Relaxed structures: P4/mmm TiAl(101) on P-3m1 SrMg2As2(0001)

8 cells of TiAl(101) on 7 of SrMg2As2(0001), with [010] along [5-4-10]; the film is strained by +3.8% and +2.2% in the plane and −1.1% along its normal. The learned potential PET-MAD placed the film on the substrate, for up to three pairs of terminations. DFT then relaxed up to 6 Å on each side of the interface, with the rest of the substrate held and the rest of the film rigid, and the same atoms of each slab alone.

The interface (40 Al, 42 As, 42 Mg, 21 Sr and 40 Ti atoms), relaxed in r2SCAN+rVV10:
185
Lattice="-2.201 11.4367 0 -8.804 -7.6245 0 0 0 44.8" pbc="T T F"
Mg -8.808 -2.538 6.609
Mg -4.406 -2.538 6.609
Mg -6.607 1.274 6.609
Mg -2.205 1.274 6.609
Mg -8.808 5.087 6.609
Mg -4.406 5.087 6.609
Mg -2.205 8.899 6.609
As -8.807 -5.081 7.195
As -6.606 -1.269 7.195
As -2.204 -1.269 7.195
As -8.807 2.544 7.195
As -4.405 2.544 7.195
As -6.606 6.356 7.195
As -2.204 6.356 7.195
Sr -8.803 -7.62 9.206
Sr -6.602 -3.808 9.206
Sr -8.803 0.004 9.206
Sr -4.401 0.004 9.206
Sr -6.602 3.816 9.206
Sr -2.2 3.816 9.206
Sr -4.401 7.629 9.206
As -8.804 -2.542 11.125
As -4.402 -2.541 11.125
As -6.603 1.271 11.125
As -2.201 1.271 11.125
As -8.804 5.083 11.125
As -4.402 5.083 11.125
As -2.201 8.895 11.125
Mg -8.804 -5.083 11.932
Mg -6.603 -1.271 11.932
Mg -2.201 -1.271 11.932
Mg -8.804 2.542 11.932
Mg -4.402 2.541 11.932
Mg -6.603 6.354 11.932
Mg -2.201 6.354 11.932
Mg -8.804 -2.542 13.83
Mg -4.402 -2.541 13.83
Mg -6.603 1.271 13.83
Mg -2.201 1.271 13.83
Mg -8.804 5.083 13.83
Mg -4.402 5.083 13.83
Mg -2.201 8.895 13.83
As -8.804 -5.083 14.637
As -6.603 -1.271 14.637
As -2.201 -1.271 14.637
As -8.804 2.542 14.637
As -4.402 2.541 14.637
As -6.603 6.354 14.637
As -2.201 6.354 14.637
Sr -6.603 -3.812 16.575
Sr -8.804 0 16.575
Sr -4.402 0 16.575
Sr 0 0 16.575
Sr -6.603 3.812 16.575
Sr -2.201 3.812 16.575
Sr -4.402 7.625 16.575
As -8.804 -2.542 18.514
As -4.402 -2.541 18.514
As -6.603 1.271 18.514
As -2.201 1.271 18.514
As -8.804 5.083 18.514
As -4.402 5.083 18.514
As -2.201 8.895 18.514
Mg -8.804 -5.083 19.32
Mg -6.603 -1.271 19.32
Mg -2.201 -1.271 19.32
Mg -8.804 2.542 19.32
Mg -4.402 2.541 19.32
Mg -6.603 6.354 19.32
Mg -2.201 6.354 19.32
Mg -8.804 -2.542 21.219
Mg -4.402 -2.541 21.219
Mg -6.603 1.271 21.219
Mg -2.201 1.271 21.219
Mg -8.804 5.083 21.219
Mg -4.402 5.083 21.219
Mg -2.201 8.895 21.219
As -8.811 -5.074 22.037
As -2.216 -1.239 22.036
As -8.816 2.511 22.024
As -4.384 2.508 22.037
As -6.598 6.353 21.959
As -2.175 6.352 22.033
As -6.62 -1.257 22.087
Sr -6.502 -3.881 23.836
Sr -6.608 3.77 23.844
Sr -4.421 7.674 23.853
Sr -8.793 -7.613 23.956
Sr -2.171 3.792 24.016
Sr -8.881 0.027 24.056
Sr -4.452 0 24.076
As -4.452 5.086 25.389
As -8.685 5.062 25.584
As -4.494 -2.598 25.912
As -2.264 8.972 25.911
As -6.577 1.149 26.435
As -2.104 1.377 26.47
Mg -6.726 -1.516 26.647
Mg -6.47 6.277 26.565
Mg -8.489 -5.191 26.667
Mg -2.273 -1.295 26.653
Mg -8.843 2.624 26.684
Mg -4.448 2.819 26.719
Mg -2.75 6.503 26.684
As -9.23 -2.562 26.83
Ti -2.378 8.966 28.78
Ti -5.002 -3.242 28.865
Ti -0.758 0.468 28.954
Ti -1.218 3.298 28.997
Al -4.519 7.046 29.044
Al -7.25 -5.287 29.138
Al -7.746 -2.402 29.051
Ti -5.592 -0.409 29.087
Al -8.492 0.474 29.098
Al -3.476 1.429 29.081
Ti -6.223 2.32 29.07
Al -4.034 4.267 29.107
Al -8.997 3.333 29.249
Ti -1.708 6.116 29.224
Al -2.852 -1.441 29.25
Ti -6.776 5.184 29.254
Al -8.879 -5.587 31.312
Ti -6.676 -3.678 31.293
Al -4.487 -1.763 31.338
Ti -7.282 -0.799 31.282
Al -10.005 0.175 31.345
Ti -2.289 0.172 31.335
Al -10.578 2.975 31.306
Ti -2.812 3.002 31.337
Al -6.138 6.857 31.331
Ti -3.934 8.692 31.339
Al -9.414 -2.768 31.352
Al -5.032 1.1 31.353
Ti -7.773 2.033 31.391
Al -5.571 3.908 31.364
Ti -8.333 4.905 31.402
Ti -3.42 5.833 31.367
Ti -8.263 -3.977 33.63
Al -6.062 -2.071 33.63
Ti -8.814 -1.118 33.63
Ti -3.861 -0.165 33.63
Al -6.613 0.788 33.63
Ti -9.364 1.741 33.63
Al -1.66 1.742 33.63
Ti -4.412 2.695 33.63
Al -7.163 3.648 33.63
Ti -9.914 4.601 33.63
Al -2.211 4.601 33.63
Ti -4.962 5.554 33.63
Al -7.713 6.507 33.63
Al -2.761 7.46 33.63
Ti -5.512 8.413 33.63
Al -3.311 10.319 33.63
Al -7.118 -5.237 35.907
Ti -4.919 -3.332 35.892
Al -7.668 -2.377 35.907
Al -2.716 -1.424 35.907
Ti -5.47 -0.473 35.892
Al -8.219 0.482 35.907
Ti -0.517 0.48 35.892
Al -3.266 1.435 35.907
Ti -6.02 2.386 35.892
Al -8.769 3.341 35.907
Ti -1.068 3.34 35.892
Al -3.817 4.294 35.907
Ti -6.57 5.246 35.892
Ti -1.618 6.199 35.892
Al -4.367 7.153 35.907
Ti -2.168 9.058 35.892
Ti -6.52 -3.641 38.116
Ti -7.07 -0.782 38.116
Ti -2.118 0.171 38.116
Ti -7.62 2.077 38.116
Ti -2.668 3.03 38.116
Ti -8.171 4.937 38.116
Ti -3.218 5.89 38.116
Ti -3.769 8.749 38.116
Al -8.693 -5.54 38.229
Al -9.244 -2.681 38.229
Al -4.291 -1.728 38.229
Al -9.794 0.178 38.229
Al -4.842 1.131 38.229
Al -10.344 3.038 38.229
Al -5.392 3.991 38.229
Al -5.942 6.85 38.229

The strained slab of P4/mmm TiAl(101) alone (40 Al and 40 Ti atoms), relaxed in r2SCAN+rVV10:
80
Lattice="-2.201 11.4367 0 -8.804 -7.6245 0 0 0 22.4" pbc="T T F"
Al -7.336 -5.308 6.603
Al -7.886 -2.449 6.603
Al -2.934 -1.496 6.603
Al -8.436 0.41 6.603
Al -3.484 1.364 6.603
Al -8.987 3.27 6.603
Al -4.035 4.223 6.603
Al -4.585 7.082 6.603
Ti -5.112 -3.397 6.71
Ti -5.662 -0.538 6.71
Ti -0.71 0.416 6.71
Ti -6.213 2.322 6.71
Ti -1.261 3.275 6.711
Ti -6.763 5.181 6.71
Ti -1.811 6.134 6.71
Ti -2.361 8.992 6.71
Al -8.887 -5.604 8.914
Ti -6.688 -3.699 8.919
Al -9.437 -2.745 8.913
Al -4.485 -1.792 8.913
Ti -7.238 -0.839 8.919
Al -9.987 0.115 8.914
Ti -2.286 0.114 8.919
Al -5.035 1.068 8.913
Ti -7.789 2.02 8.919
Al -10.538 2.974 8.913
Ti -2.837 2.973 8.919
Al -5.585 3.927 8.913
Ti -8.339 4.879 8.919
Ti -3.387 5.832 8.919
Al -6.136 6.786 8.913
Ti -3.937 8.691 8.919
Ti -8.273 -3.999 11.201
Al -6.072 -2.093 11.201
Ti -8.824 -1.14 11.201
Ti -3.871 -0.187 11.201
Al -6.623 0.766 11.201
Ti -9.374 1.719 11.201
Al -1.67 1.719 11.201
Ti -4.422 2.672 11.201
Al -7.173 3.625 11.201
Ti -9.924 4.578 11.201
Al -2.221 4.578 11.201
Ti -4.972 5.531 11.201
Al -7.723 6.485 11.201
Al -2.771 7.438 11.201
Ti -5.522 8.391 11.201
Al -3.321 10.297 11.201
Al -7.128 -5.259 13.478
Ti -4.929 -3.354 13.462
Al -7.678 -2.4 13.478
Al -2.726 -1.447 13.478
Ti -5.48 -0.495 13.462
Al -8.228 0.459 13.478
Ti -0.527 0.458 13.462
Al -3.276 1.413 13.478
Ti -6.03 2.364 13.462
Al -8.779 3.319 13.478
Ti -1.078 3.317 13.462
Al -3.826 4.272 13.478
Ti -6.58 5.223 13.462
Ti -1.628 6.176 13.462
Al -4.377 7.131 13.478
Ti -2.178 9.036 13.462
Ti -6.53 -3.663 15.687
Ti -7.08 -0.804 15.687
Ti -2.128 0.149 15.687
Ti -7.63 2.055 15.687
Ti -2.678 3.008 15.687
Ti -8.181 4.914 15.687
Ti -3.228 5.867 15.687
Ti -3.779 8.727 15.687
Al -8.703 -5.562 15.8
Al -9.254 -2.703 15.8
Al -4.301 -1.75 15.8
Al -9.804 0.156 15.8
Al -4.852 1.109 15.8
Al -10.354 3.015 15.8
Al -5.402 3.968 15.8
Al -5.952 6.828 15.8
